Orthorhombic Ni2S2ClI from first principles

This crystal was modelled from Cr2Se2ClI (Pmm2; itself a constructed crystal) by replacing Se by S, then replacing Cr by Ni.

The geometry is from rev-vdW-DF2 (VASP, 500 eV cutoff) under symmetry constraints. Single-point runs followed with the hybrid HSE06 (VASP). Values from r2SCAN+rVV10 (VASP) follow a separate relaxation.

Computing times, on virtual CPUs of a shared Intel Xeon server
Method | k-points | One run
rev-vdW-DF2 (VASP) | 10×8×5 | not given
r2SCAN+rVV10 (VASP) | 10×8×5 | not given
SCAN+rVV10 (VASP) | 10×8×5 | not given
HSE06 (VASP) | 10×8×6 | not given
PBEsol+DMFT (w2dynamics) | 10×8×4 | 12 min on 8 CPUs
One run is the wall time to compute the 6-atom cell from scratch, at fixed geometry with those k-points, plus any analysis of its bands, orbitals and charges, which differs between methods. HSE06 (VASP) takes its exact exchange from every second k-point along each axis. DMFT's k-points and times are for primitive cells, which can have fewer atoms, and one run covers its bands and all the iterations of its loop.

The properties listed below are for a state with no moment on Ni. The formation energy's elemental references include the I2 molecule and the S8 molecule. HSE06 tends to make a metal's bands too wide and its moments too large, so a GGA is often nearer to measurement. The density of states is a broadened average over interpolated bands, and can be 20% or more from the value at the Fermi level itself.

Method | Formation energy (eV/atom) | Volume per atom (Å³) | Density of states at E_F (states/eV per atom)
rev-vdW-DF2 | −0.504 | 20.38 | 0.70
HSE06 | n/a | n/a | 0.16
r2SCAN+rVV10 | −0.535 | 20.20 | 0.56

It has no band gap in rev-vdW-DF2, and the states at the Fermi level are mainly Ni d and S p. It has none in HSE06 either. Dynamical mean-field theory (PBEsol+DMFT in w2dynamics; U = 8.9 eV and J = 0.93 eV on Ni d; a static U of 4 eV on Cl p and 3 eV on I p and 3 eV on S p) describes the paramagnet at 600 K. Such results depend on U and J, and some true Mott insulators stay metals. The paramagnet is a Fermi liquid. It has a mass enhancement of 1.3 and no large unscreened d moment.

{"space_group": "Pmm2 (No. 25)", "abc_angstrom": [3.396, 4.678, 7.698], "angles": [90, 90, 90], "sites": [["Cl", "1c", 0.5, 0, 0.8029], ["Ni", "1a", 0, 0, 0.005], ["Ni", "1d", 0.5, 0.5, 0.2462], ["S", "1b", 0, 0.5, 0.0545], ["S", "1c", 0.5, 0, 0.1971], ["I", "1b", 0, 0.5, 0.4958]]}